Relaxed structures from a DFT study of a Si vacancy near the interface of SiO2 on Si(110)

They can include metastable forms and reference structures, such as a clean host or a free molecule. Learned potentials proposed many of the starting structures, and made any amorphous part.

A periodic cell (H12O146Si303), relaxed in HSE06:
461
Lattice="10.8886 11.5491 0 -10.8886 11.5491 0 -0.1241 0.8352 31.0585" pbc="T T T"
Si 1.536 4.103 0.529
Si -9.371 11.865 0.627
Si 1.506 11.865 0.635
Si -2.96 13.719 0.648
Si 1.526 15.639 0.553
Si -2.921 17.636 0.633
Si -2.932 6.084 0.657
Si 2.875 6.057 0.68
Si 1.435 7.899 0.691
Si -8.153 9.869 0.735
Si 2.724 9.867 0.728
Si 7.93 13.715 0.655
Si 2.86 17.592 0.706
Si 1.445 19.455 0.695
Si -2.834 9.932 0.817
Si 8.076 9.941 0.814
Si -4.266 11.771 0.849
Si 2.915 13.747 0.789
Si -7.977 13.753 0.783
Si -4.208 8.034 0.875
Si 6.704 8.042 0.864
Si 6.631 11.767 0.865
Si -4.213 15.693 0.859
Si 6.674 15.685 0.874
Si 0.032 4.122 2.429
Si -1.384 13.752 2.447
Si 0.028 15.665 2.447
Si 0.015 0.3 2.497
Si -1.379 2.204 2.451
Si -1.371 6.041 2.462
Si 0.009 11.847 2.496
Si -1.367 17.59 2.451
Si -0.008 7.957 2.564
Si -1.348 9.907 2.616
Si -0.005 19.508 2.564
Si -1.341 21.46 2.628
Si 4.076 6.047 2.701
Si -6.892 9.884 2.718
Si 3.998 9.881 2.708
Si 4.065 17.588 2.722
Si -5.512 7.991 2.791
Si 5.392 7.996 2.779
Si -5.547 11.804 2.774
Si 5.344 11.799 2.788
Si -6.831 13.764 2.8
Si 4.058 13.757 2.809
Si -5.485 15.677 2.789
Si 5.4 15.672 2.804
Si 1.286 4.131 4.469
Si -2.703 6.042 4.467
Si 1.299 7.963 4.538
Si -2.713 9.897 4.543
Si -9.596 11.833 4.509
Si 1.296 11.828 4.494
Si -2.708 13.747 4.451
Si 8.184 13.747 4.461
Si 1.285 15.675 4.486
Si -2.699 17.591 4.456
Si 1.295 19.512 4.542
Si 2.656 6.046 4.556
Si -4.064 7.967 4.609
Si 6.833 7.97 4.603
Si -8.259 9.897 4.592
Si 2.636 9.894 4.586
Si 8.182 9.902 4.561
Si -4.07 11.82 4.573
Si 6.819 11.821 4.592
Si -8.257 13.759 4.619
Si 2.633 13.755 4.627
Si -4.052 15.673 4.601
Si 6.835 15.672 4.615
Si 2.648 17.591 4.577
Si -1.392 2.198 6.424
Si -0.042 4.128 6.419
Si -1.394 6.051 6.432
Si -0.039 11.819 6.424
Si -1.391 13.743 6.409
Si -0.043 15.672 6.434
Si -1.393 17.596 6.425
Si -0.038 0.277 6.455
Si 4.056 6.043 6.459
Si -5.475 7.967 6.497
Si -0.035 7.965 6.473
Si 5.426 7.968 6.49
Si -6.839 9.898 6.474
Si -1.384 9.891 6.464
Si 4.056 9.894 6.471
Si -5.471 11.825 6.465
Si 5.419 11.826 6.489
Si -6.836 13.752 6.489
Si 4.053 13.754 6.501
Si -5.462 15.671 6.484
Si 5.427 15.673 6.501
Si 4.049 17.59 6.477
Si -0.041 19.516 6.476
Si -1.384 21.448 6.494
Si 1.329 4.125 8.346
Si 1.344 11.817 8.327
Si -2.758 13.746 8.334
Si -2.761 17.594 8.35
Si 2.702 6.043 8.385
Si -2.763 6.052 8.359
Si -4.133 7.966 8.424
Si 1.341 7.963 8.391
Si 6.775 7.97 8.415
Si -8.196 9.894 8.4
Si -2.766 9.885 8.359
Si 2.703 9.89 8.398
Si 8.127 9.9 8.402
Si -9.554 11.824 8.378
Si -4.117 11.819 8.376
Si 6.768 11.825 8.411
Si 8.13 13.748 8.356
Si -8.197 13.751 8.401
Si 2.692 13.75 8.411
Si -4.116 15.669 8.397
Si 1.325 15.671 8.368
Si 6.774 15.675 8.417
Si 2.689 17.592 8.401
Si 1.332 19.519 8.391
Si -1.385 9.874 10.249
Si -0.036 11.809 10.219
Si -1.385 13.743 10.247
Si -1.401 2.198 10.281
Si -0.044 4.129 10.265
Si -1.409 6.048 10.285
Si 4.061 6.046 10.31
Si -0.017 7.953 10.322
Si 5.425 7.969 10.34
Si -6.845 9.888 10.328
Si 4.067 9.885 10.323
Si -10.921 11.825 10.305
Si -5.489 11.813 10.28
Si 5.406 11.824 10.329
Si -6.84 13.746 10.316
Si 4.056 13.758 10.329
Si -5.478 15.67 10.311
Si -0.035 15.681 10.3
Si 5.412 15.677 10.332
Si -1.402 17.604 10.273
Si 4.035 17.589 10.335
Si -0.039 19.522 10.311
Si -1.396 21.453 10.318
Si -5.494 7.958 10.352
Si -2.766 9.853 12.137
Si 1.375 11.812 12.084
Si -2.771 13.73 12.148
Si 1.32 4.138 12.181
Si -2.767 6.035 12.221
Si 2.727 6.03 12.245
Si -8.216 9.88 12.247
Si 2.702 9.884 12.237
Si 8.135 9.913 12.245
Si -9.559 11.817 12.235
Si -4.113 11.791 12.167
Si 8.117 13.746 12.206
Si -8.222 13.762 12.22
Si 2.676 13.761 12.226
Si -4.096 15.672 12.206
Si -2.756 17.614 12.199
Si 1.312 19.518 12.245
Si -4.142 7.951 12.283
Si 1.354 7.952 12.263
Si 6.77 7.996 12.28
Si 6.749 11.824 12.258
Si 1.312 15.683 12.25
Si 6.743 15.664 12.268
Si 2.691 17.608 12.273
Si 0.007 11.781 13.934
Si -1.364 9.87 13.988
Si -5.564 11.806 14.009
Si -1.382 13.669 14.024
Si -1.377 2.196 14.094
Si -0.021 4.121 14.107
Si -1.387 6.055 14.124
Si -6.821 13.76 14.101
Si -1.395 17.616 14.112
Si 4.131 6.038 14.161
Si -0.002 7.952 14.197
Si 5.386 8.017 14.208
Si -6.875 9.876 14.184
Si 3.979 9.918 14.227
Si 5.351 11.841 14.17
Si 3.954 13.732 14.201
Si -5.386 15.628 14.164
Si -0.088 15.64 14.158
Si 5.35 15.655 14.19
Si 4.035 17.618 14.229
Si -0.03 19.534 14.185
Si -1.4 21.451 14.172
Si -0.022 23.375 14.165
Si -5.442 8.006 14.284
Si 1.483 4.102 15.924
Si -2.645 10.076 15.912
Si -4.208 11.786 15.861
Si -2.776 6.088 16.018
Si 8.054 9.92 16.046
Si 1.083 11.768 16.001
Si -2.618 13.474 16.002
Si 8.172 13.76 16.008
Si -3.91 15.55 16.037
Si -2.799 17.636 15.983
Si 2.776 6.029 16.072
Si -9.536 11.87 16.092
Si 6.742 11.859 16.058
Si -8.064 13.722 16.08
Si 2.567 13.657 16.138
Si 1.212 15.577 16.129
Si 6.781 15.677 16.055
Si 2.588 17.539 16.113
Si 1.307 19.543 16.142
Si 1.308 7.923 16.203
Si 6.668 7.992 16.188
Si -4.034 8.093 16.247
Si -8.204 9.912 16.15
Si 2.564 9.905 16.164
Si -1.146 11.715 16.996
Si 0.169 4.239 17.795
Si -1.412 17.836 17.828
Si -1.275 2.403 17.873
Si -1.357 6.043 17.868
Si -5.352 11.726 17.911
Si -1.476 21.659 17.927
Si 4.145 5.871 18.009
Si 5.402 11.788 17.999
Si -6.626 13.704 17.993
Si 4.049 13.715 18.006
Si -5.198 15.573 17.974
Si 5.428 15.645 17.985
Si 4.029 17.539 17.968
Si -0.148 19.737 18
Si -0.029 23.482 18.012
Si -5.577 7.96 18.14
Si -0.116 8.063 18.134
Si -6.894 9.988 18.144
Si 3.908 9.979 18.136
Si -0.067 15.964 18.088
Si 5.233 7.933 18.162
O -1.384 15.088 18.642
Si -0.789 10.316 18.779
O -2.307 5.544 19.127
O -4.243 11.573 19.12
O 8.601 14.35 19.112
O 1.068 4.176 19.186
H -7.492 13.723 19.208
O -4.059 15.439 19.184
O -2.358 17.471 19.161
O 8.531 10.194 19.318
O 6.353 11.701 19.34
H 3.227 13.741 19.252
O 1.005 16.034 19.33
O 3.21 5.713 19.356
O -10.024 11.699 19.377
O 6.358 15.677 19.355
O 3.184 17.524 19.381
O 3.048 10.335 19.511
O -7.766 10.353 19.51
Si -2.54 15.89 19.515
O -4.833 7.679 19.6
O 6.053 7.736 19.59
Si -2.949 4.164 19.688
O -2.105 10.113 19.713
O 0.463 10.875 19.663
Si 1.96 5.1 20.164
Si 7.415 10.891 20.243
Si -9.114 10.759 20.334
Si -3.41 10.859 20.297
Si 1.945 16.983 20.251
Si 0.311 19.587 20.293
Si 0.487 7.749 20.408
Si 1.763 10.389 20.502
O 1.058 6.284 20.772
O 1.104 18.252 20.779
O 1.061 20.934 20.775
H -1.017 19.573 20.926
O 1.492 8.879 21.02
H -0.825 7.902 21.064
Si -4.807 8.207 21.119
Si 6.136 8.214 21.121
O -4.271 9.735 21.072
O 6.716 9.72 21.107
O -2.227 15.645 21.066
O -2.636 4.142 21.247
O 8.064 11.945 21.278
O -2.952 12.016 21.317
O 2.458 4.232 21.41
O 2.482 16.142 21.509
O 1.908 11.393 21.744
O -8.917 11.559 21.712
O -6.281 8.234 21.799
O 4.668 8.262 21.814
O -3.927 7.237 22.091
O -3.872 18.764 22.062
O 2.961 13.658 22.281
O -5.951 15.556 22.31
O 4.911 15.451 22.359
Si 3.309 15.219 22.518
O -7.655 13.57 22.573
Si -7.511 15.172 22.553
Si -2.044 16.151 22.578
Si -2.199 4.608 22.707
O -1.638 17.722 22.701
O -1.739 6.167 22.791
Si -3.273 12.418 22.842
Si 7.727 12.376 22.796
O 6.619 13.538 22.846
Si 2.023 12.505 22.913
O -4.38 13.57 22.891
Si -8.799 12.519 23
O -0.963 3.729 23.228
Si -2.739 18.791 23.237
Si -2.814 7.278 23.285
Si -4.801 15.049 23.339
O -0.891 15.275 23.268
O -3.48 15.968 23.32
O 0.738 1.759 23.422
Si -6.462 8.325 23.404
Si 4.496 8.367 23.419
O 0.632 13.161 23.409
Si 6.062 14.942 23.391
O -2.497 8.87 23.459
O 9.076 12.81 23.539
O -2.411 20.376 23.453
O -3.565 4.391 23.571
O 7.087 11.13 23.563
O -3.903 11.156 23.585
O -1.935 12.872 23.588
O -7.715 9.248 23.776
O 3.301 9.356 23.806
Si -0.673 2.313 23.955
O 2.962 4.11 24.049
O 4.107 6.904 24.012
O -5.092 8.917 24.046
Si -0.708 13.831 23.977
O 4.111 18.398 24.01
O 5.895 8.891 24.052
O 2.916 15.536 24.064
Si -3.687 9.708 24.212
Si 7.3 9.684 24.2
O 2.686 11.827 24.23
O -8.32 11.701 24.306
H 0.474 9.188 24.575
O 0.845 10.069 24.612
H 0.341 20.613 24.651
O 0.737 21.484 24.663
O -3.071 6.849 24.846
Si -8.563 10.181 24.789
Si 2.433 10.319 24.771
O 5.336 14.81 24.84
O -5.477 15.046 24.82
O -3.006 18.325 24.787
Si -6.966 15.431 25.344
Si 3.884 15.316 25.351
Si 3.577 6.757 25.538
Si 3.608 18.226 25.544
O -0.775 2.554 25.561
O 1.976 7.03 25.622
O -0.764 14.063 25.587
O 2.008 18.498 25.657
O -3.32 9.923 25.767
O 7.657 9.913 25.758
O -0.62 7.163 25.938
O -0.587 18.669 25.93
O -1.834 4.887 26.136
O 3.942 5.298 26.127
Si -2.096 6.48 26.09
O -1.817 16.401 26.141
O 3.985 16.755 26.09
Si -2.068 17.992 26.066
H 6.742 12.257 26.229
O -8.042 9.956 26.309
O 2.899 10.106 26.312
H -4.253 12.251 26.289
O 3.263 14.207 26.326
O -7.55 14.259 26.281
O -6.509 7.811 26.383
O 4.347 7.896 26.367
Si -1.42 3.448 26.746
Si 0.794 7.057 26.722
Si 0.813 18.559 26.74
Si -4.142 10.884 26.795
Si 6.829 10.898 26.76
Si -1.415 14.966 26.761
O -5.598 10.255 26.993
O 5.362 10.292 26.951
Si -6.821 9.237 27.083
Si 4.099 9.329 27.072
O -2.775 7.032 27.443
O -2.747 14.337 27.442
O 8.151 14.35 27.439
O -2.771 18.571 27.4
O 1.386 12.83 27.612
O -9.464 12.853 27.565
O 0.91 5.766 27.654
O 1 8.31 27.704
Si -8.192 13.839 27.696
O 0.903 17.279 27.688
O 1.001 19.822 27.71
Si 2.66 13.805 27.754
O -0.384 3.6 27.981
O -0.395 15.118 28.01
O -3.408 10.879 28.231
O 7.527 10.91 28.214
O -1.018 12.018 28.374
O 9.917 12.034 28.362
O 2.208 3.636 28.454
O -1.21 9.422 28.53
O 2.188 15.153 28.521
O -1.184 20.99 28.533
Si 0.83 4.468 28.585
O -7.038 8.857 28.642
O 3.892 8.94 28.631
O -7.111 13.048 28.604
O 3.759 13.022 28.646
Si 0.811 15.989 28.626
O -3.51 4.945 28.733
Si -10.29 12.117 28.743
O -3.506 16.507 28.716
Si -3.48 6.541 28.804
Si 0.544 12.109 28.781
Si -3.425 14.912 28.797
Si 7.463 14.9 28.8
Si -3.475 18.104 28.772
O -4.991 7.117 28.891
Si 0.349 9.175 28.883
Si -1.964 10.806 28.898
Si 8.963 10.832 28.896
O -4.946 14.405 28.887
O 5.945 14.377 28.885
O -4.982 18.696 28.859
Si 0.376 20.729 28.869
O 1.151 22.152 28.907
O 1.107 10.602 28.963
Si 4.77 8.011 29.63
Si -6.136 7.97 29.656
Si -6.077 13.613 29.705
Si 4.815 13.6 29.721
O 0.605 4.863 30.136
O -2.605 6.977 30.108
O -2.578 14.483 30.12
O 8.309 14.471 30.125
O -2.602 18.538 30.08
O -10.153 12.866 30.172
O 0.678 12.871 30.203
O 0.574 16.399 30.171
O 0.472 8.498 30.34
O 0.494 20.074 30.337
O 3.759 7.027 30.427
O -2.068 10.889 30.499
O 8.844 10.922 30.498
O 3.759 18.53 30.464
H 3.541 10.701 30.646
O -5.363 12.449 30.564
O 5.529 12.439 30.585
O -5.382 8.977 30.663
O 5.535 8.995 30.652
H -7.334 10.702 30.653
O -6.894 14.579 30.709
O 4.008 14.576 30.726
H -5.299 16.578 30.789
H 5.59 16.571 30.803

A periodic cell (H12O146Si303, charge -1, net moment 1 μB), relaxed in HSE06:
461
Lattice="10.8886 11.5491 0 -10.8886 11.5491 0 -0.1241 0.8352 31.0585" pbc="T T T"
Si 1.537 4.092 0.545
Si 1.525 15.642 0.549
Si -9.369 11.866 0.633
Si 1.512 11.863 0.646
Si -2.924 17.638 0.64
Si 2.874 6.05 0.686
Si -2.93 6.086 0.658
Si 1.442 7.897 0.688
Si -8.152 9.868 0.738
Si 2.731 9.866 0.736
Si -2.953 13.717 0.654
Si 7.931 13.72 0.658
Si 2.866 17.597 0.692
Si 1.444 19.454 0.689
Si -2.827 9.931 0.819
Si 8.071 9.939 0.811
Si -7.969 13.749 0.796
Si 2.914 13.75 0.796
Si -4.205 8.037 0.878
Si 6.693 8.042 0.859
Si -4.259 11.77 0.855
Si 6.631 11.77 0.865
Si -4.209 15.69 0.864
Si 6.673 15.689 0.877
Si 0.033 4.118 2.441
Si 0.031 15.666 2.448
Si 0.014 0.297 2.5
Si -1.38 2.202 2.455
Si -1.37 6.039 2.465
Si 0.013 11.844 2.511
Si -1.38 13.749 2.454
Si -1.368 17.589 2.455
Si -0.006 7.956 2.561
Si -1.347 9.906 2.628
Si -0.004 19.506 2.561
Si -1.344 21.457 2.624
Si 4.076 6.041 2.706
Si -6.889 9.882 2.722
Si 3.999 9.88 2.718
Si 4.066 17.587 2.716
Si -5.508 7.989 2.795
Si 5.39 7.994 2.78
Si -5.538 11.797 2.785
Si 5.346 11.799 2.789
Si -6.823 13.757 2.81
Si 4.056 13.756 2.815
Si -5.481 15.673 2.796
Si 5.4 15.671 2.807
Si 1.289 4.126 4.479
Si -2.701 6.038 4.472
Si 1.297 7.96 4.54
Si -9.595 11.829 4.513
Si 1.293 11.824 4.52
Si -2.701 13.742 4.461
Si 8.185 13.744 4.465
Si 1.284 15.673 4.491
Si -2.697 17.589 4.463
Si 1.296 19.51 4.542
Si 2.656 6.042 4.562
Si -4.062 7.964 4.616
Si 6.832 7.967 4.605
Si -8.256 9.893 4.596
Si -2.707 9.893 4.565
Si 2.636 9.891 4.596
Si 8.184 9.897 4.561
Si -4.065 11.815 4.59
Si 6.82 11.817 4.594
Si -8.253 13.753 4.626
Si 2.631 13.751 4.635
Si -4.048 15.669 4.607
Si 6.835 15.668 4.618
Si 2.65 17.589 4.574
Si -1.391 2.192 6.429
Si -0.039 4.121 6.43
Si -1.394 6.044 6.438
Si -1.391 13.737 6.425
Si -0.042 15.667 6.442
Si -1.392 17.593 6.432
Si -0.036 0.271 6.459
Si 4.058 6.037 6.464
Si -5.47 7.962 6.505
Si -0.035 7.961 6.479
Si 5.426 7.964 6.494
Si -6.836 9.892 6.48
Si -1.386 9.887 6.5
Si 4.056 9.89 6.48
Si -5.466 11.818 6.484
Si -0.038 11.814 6.461
Si 5.421 11.82 6.491
Si -6.832 13.746 6.498
Si 4.051 13.745 6.509
Si -5.458 15.666 6.49
Si 5.425 15.666 6.503
Si 4.05 17.585 6.478
Si -0.037 19.511 6.478
Si -1.383 21.442 6.496
Si 1.336 4.117 8.357
Si -2.764 6.042 8.365
Si 2.704 6.039 8.39
Si -4.13 7.96 8.435
Si 1.343 7.961 8.393
Si 6.77 7.965 8.421
Si -8.189 9.888 8.408
Si -2.765 9.882 8.408
Si 2.704 9.887 8.409
Si 8.127 9.892 8.403
Si -9.548 11.817 8.38
Si -4.119 11.812 8.404
Si 1.336 11.808 8.381
Si 6.768 11.818 8.414
Si -8.189 13.742 8.411
Si -2.756 13.735 8.351
Si 2.691 13.738 8.42
Si 8.129 13.742 8.359
Si -4.113 15.661 8.404
Si 1.328 15.662 8.376
Si 6.768 15.665 8.422
Si -2.76 17.589 8.358
Si 2.694 17.584 8.404
Si 1.339 19.513 8.393
Si -1.393 2.192 10.279
Si -0.034 4.12 10.278
Si -1.396 6.044 10.283
Si 4.062 6.038 10.315
Si -0.022 7.959 10.319
Si 5.421 7.965 10.348
Si -6.839 9.884 10.339
Si -1.397 9.872 10.321
Si 4.055 9.884 10.341
Si -10.917 11.817 10.302
Si -5.476 11.804 10.322
Si -0.038 11.8 10.296
Si 5.405 11.816 10.333
Si -6.831 13.736 10.329
Si -1.396 13.727 10.273
Si 4.041 13.739 10.344
Si -5.47 15.661 10.32
Si -0.041 15.657 10.3
Si 5.403 15.662 10.338
Si -1.391 17.589 10.274
Si 4.038 17.582 10.341
Si -0.031 19.513 10.314
Si -1.388 21.442 10.314
Si -5.486 7.955 10.364
Si 1.333 4.123 12.198
Si -2.758 6.04 12.209
Si 2.707 6.039 12.235
Si 8.147 9.898 12.239
Si -9.557 11.81 12.23
Si -4.104 11.791 12.224
Si 1.314 11.794 12.225
Si 6.768 11.813 12.248
Si -8.205 13.741 12.235
Si -2.746 13.716 12.199
Si 2.652 13.733 12.243
Si 8.128 13.74 12.202
Si -4.092 15.652 12.214
Si 6.765 15.667 12.25
Si -2.742 17.587 12.199
Si 1.321 19.512 12.248
Si -4.14 7.951 12.301
Si 1.338 7.957 12.253
Si 6.794 7.971 12.267
Si -8.206 9.882 12.26
Si -2.75 9.861 12.252
Si 2.69 9.887 12.261
Si 1.289 15.655 12.254
Si 2.661 17.573 12.255
Si -1.366 2.189 14.092
Si -0.02 4.118 14.12
Si -1.39 6.047 14.117
Si 4.113 6.042 14.13
Si -5.475 11.798 14.129
Si -0.044 11.808 14.137
Si -6.793 13.73 14.112
Si -1.454 13.687 14.149
Si -5.425 15.646 14.143
Si -1.389 17.596 14.118
Si -5.538 7.945 14.234
Si -0.009 7.951 14.192
Si 5.418 7.988 14.187
Si -6.858 9.893 14.196
Si -1.386 9.866 14.175
Si 4.038 9.886 14.203
Si 5.381 11.831 14.158
Si 4.012 13.74 14.155
Si -0.096 15.61 14.17
Si 5.371 15.652 14.155
Si 3.982 17.565 14.205
Si -0.031 19.516 14.18
Si -1.388 21.44 14.166
Si -0.017 23.366 14.16
Si 1.488 4.098 15.938
Si -2.834 6.047 15.972
Si -2.843 9.901 16.028
Si 8.066 9.906 16.036
Si -4.085 11.88 15.999
Si 6.771 11.852 16.047
Si 8.197 13.75 16.012
Si -3.952 15.516 15.969
Si 6.77 15.636 16.038
Si -2.822 17.595 15.967
Si 2.782 6.028 16.053
Si -8.21 9.896 16.145
Si 2.669 9.87 16.141
Si 1.317 11.797 16.059
Si -9.535 11.86 16.088
Si -8.072 13.72 16.066
Si 2.694 13.702 16.099
Si 1.207 15.533 16.141
Si 2.566 17.502 16.117
Si 1.309 19.523 16.131
Si 1.332 7.923 16.151
Si -4.201 7.98 16.182
Si 6.695 7.976 16.171
Si -2.51 13.622 16.226
Si 0.177 4.232 17.814
Si -1.392 5.962 17.78
Si -1.418 17.791 17.802
Si -1.249 2.381 17.892
Si -1.48 9.985 17.908
Si -5.406 11.771 17.943
Si -0.07 11.842 17.942
Si -5.208 15.582 17.924
Si -1.473 21.629 17.925
Si 4.166 5.881 17.975
Si -0.218 7.985 17.963
Si 5.436 11.786 17.986
Si -6.677 13.742 17.992
Si 4.1 13.719 18.003
Si 5.443 15.646 17.991
Si 4.006 17.516 17.977
Si -0.159 19.698 17.976
Si -0.032 23.452 18.007
Si -5.632 7.932 18.14
Si 5.274 7.926 18.143
Si -6.906 9.984 18.137
Si 3.972 9.958 18.129
Si -0.076 15.911 18.108
O -1.375 15.087 18.743
O -2.293 5.524 19.101
O 8.609 14.331 19.118
O -4.078 15.458 19.145
O -2.363 17.478 19.149
H 3.234 13.729 19.218
H -7.567 13.795 19.189
O 0.997 4.37 19.252
O 3.246 5.747 19.331
O -2.326 10.072 19.331
O 8.543 10.171 19.326
O 0.85 11.611 19.31
O -4.443 11.672 19.279
O 6.385 11.705 19.331
O 1.01 16.008 19.339
O -10.026 11.686 19.375
O 6.375 15.68 19.361
O 3.181 17.487 19.4
O -7.787 10.312 19.51
O 3.109 10.283 19.51
Si -2.57 15.904 19.52
O -4.843 7.661 19.585
O 6.074 7.709 19.584
Si -2.931 4.154 19.681
Si 1.95 5.308 20.169
Si 0.312 7.93 20.233
Si -3.439 10.831 20.21
Si 7.425 10.878 20.24
Si -9.131 10.729 20.327
Si 1.737 10.688 20.293
Si 1.93 16.965 20.259
Si 0.285 19.562 20.27
O 1.174 6.624 20.68
O 1.021 9.305 20.715
O 1.087 18.239 20.774
O 1.019 20.916 20.764
H -0.987 7.858 20.925
H -1.045 19.538 20.898
Si -4.789 8.188 21.104
Si 6.123 8.206 21.107
O -4.21 9.694 21.069
O 6.703 9.713 21.097
O -2.32 15.679 21.087
O -2.61 4.147 21.242
O -2.804 11.889 21.258
O 8.064 11.93 21.287
O 2.408 4.486 21.474
O 2.459 16.148 21.536
O -8.931 11.517 21.713
O 1.922 11.495 21.676
O -6.262 8.243 21.791
O 4.647 8.253 21.787
O -3.923 7.215 22.092
O -3.905 18.765 22.079
O 3.025 13.69 22.338
O -5.978 15.543 22.273
O -7.793 13.659 22.41
O 4.919 15.521 22.371
Si -7.562 15.25 22.51
Si 3.321 15.261 22.541
Si -2.091 16.162 22.592
Si -2.18 4.611 22.703
Si -3.213 12.394 22.736
O -4.319 13.562 22.705
O -1.673 17.73 22.727
O -1.718 6.169 22.791
Si 7.692 12.389 22.787
O 6.591 13.561 22.811
Si -8.821 12.542 22.947
Si 2.041 12.539 22.897
O -0.949 3.727 23.232
Si -2.771 18.806 23.249
Si -2.801 7.278 23.275
Si -4.811 14.989 23.26
O -0.913 15.295 23.254
O -3.518 15.951 23.35
O 0.694 1.706 23.426
Si -6.443 8.351 23.393
Si 4.464 8.357 23.389
O -2.483 8.87 23.437
O 0.662 13.216 23.409
Si 6.066 14.969 23.383
O -2.455 20.396 23.447
O -3.881 11.177 23.531
O -1.908 12.874 23.528
O -3.542 4.391 23.57
O 7.034 11.154 23.557
O 9.023 12.831 23.559
O -7.685 9.29 23.767
O 3.232 9.309 23.761
Si -0.695 2.304 23.959
O 2.959 4.087 24.048
O 4.111 6.888 23.992
O -5.071 8.939 24.037
O 5.841 8.919 24.041
Si -0.706 13.85 23.951
O 4.115 18.43 24.007
O 2.927 15.591 24.086
Si -3.665 9.733 24.173
Si 7.251 9.705 24.186
O 2.671 11.797 24.199
O -8.236 11.776 24.252
H 0.425 9.191 24.573
O 0.813 10.064 24.627
H 0.396 20.72 24.564
O 0.786 21.59 24.644
Si 2.407 10.294 24.74
O -5.494 14.895 24.742
O -3.049 6.857 24.842
Si -8.507 10.264 24.761
O 5.348 14.833 24.837
O -3.028 18.352 24.804
Si -6.939 15.375 25.31
Si 3.903 15.35 25.36
Si 3.615 6.712 25.526
Si 3.611 18.252 25.539
O -0.782 2.549 25.567
O 2.01 6.951 25.646
O -0.788 14.069 25.564
O 2.008 18.502 25.65
O 7.622 9.929 25.742
O -3.289 9.962 25.726
O -0.595 7.154 25.935
O -0.593 18.677 25.931
O -1.825 4.89 26.142
O 4.04 5.253 26.079
Si -2.078 6.484 26.086
O -1.83 16.412 26.134
O 4.012 16.79 26.1
Si -2.076 18.005 26.069
H 6.691 12.262 26.244
O -8.004 10.031 26.289
O 2.91 10.071 26.272
H -4.224 12.278 26.285
O -7.543 14.243 26.283
O 3.282 14.234 26.331
O -6.519 7.846 26.376
O 4.366 7.864 26.358
Si -1.42 3.448 26.75
Si 0.815 7.042 26.728
Si -1.42 14.975 26.746
Si 0.813 18.576 26.732
Si -4.107 10.904 26.772
Si 6.804 10.9 26.763
O -5.56 10.27 26.975
O 5.351 10.272 26.979
Si -6.803 9.279 27.069
Si 4.094 9.296 27.057
O -2.758 7.04 27.44
O -2.742 14.341 27.444
O 8.147 14.358 27.444
O -2.768 18.577 27.411
O 1.395 12.849 27.609
O -9.463 12.86 27.572
O 0.89 5.779 27.701
O 1.026 8.318 27.68
Si -8.188 13.842 27.699
O 0.901 17.309 27.7
O 1.011 19.85 27.688
Si 2.667 13.826 27.752
O -0.38 3.592 27.984
O -0.387 15.133 27.984
O -3.377 10.878 28.211
O 7.53 10.915 28.205
O 2.213 3.645 28.449
O -0.999 12.022 28.382
O 9.918 12.041 28.367
O -1.182 9.426 28.524
O 2.19 15.174 28.515
O -1.178 20.997 28.525
Si 0.827 4.46 28.6
O -7.019 8.899 28.631
O 3.874 8.906 28.616
O 3.761 13.038 28.647
O -7.109 13.052 28.613
Si 0.809 16.004 28.619
O -3.513 4.959 28.729
Si -10.29 12.126 28.749
O -3.497 16.506 28.723
Si -3.475 6.555 28.797
Si 0.564 12.115 28.78
Si -3.417 14.912 28.802
Si 7.462 14.914 28.803
Si -3.474 18.103 28.779
O -4.984 7.14 28.878
Si 0.38 9.179 28.866
O 1.135 10.608 28.944
Si -1.943 10.804 28.896
Si 8.963 10.836 28.891
O -4.939 14.404 28.894
O 5.944 14.392 28.891
O -4.985 18.685 28.863
Si 0.383 20.739 28.861
O 1.154 22.162 28.911
Si -6.131 7.994 29.643
Si 4.762 7.998 29.627
Si -6.073 13.616 29.713
Si 4.815 13.61 29.725
O -2.605 6.984 30.107
O -2.57 14.48 30.125
O 8.309 14.484 30.127
O -2.603 18.541 30.087
O 0.6 4.833 30.156
O -10.151 12.874 30.179
O 0.694 12.867 30.207
O 0.567 16.396 30.168
O 0.503 8.5 30.323
O 0.503 20.074 30.324
O 3.757 7.013 30.432
O 3.755 18.553 30.443
O -2.064 10.878 30.497
O 8.837 10.917 30.493
O 5.524 8.989 30.644
O 5.531 12.446 30.582
O -5.361 12.451 30.573
O -5.375 8.986 30.664
H -7.335 10.704 30.655
H 3.548 10.703 30.654
O -6.891 14.582 30.715
O 4.008 14.581 30.732
H -5.294 16.573 30.792
H 5.59 16.577 30.804
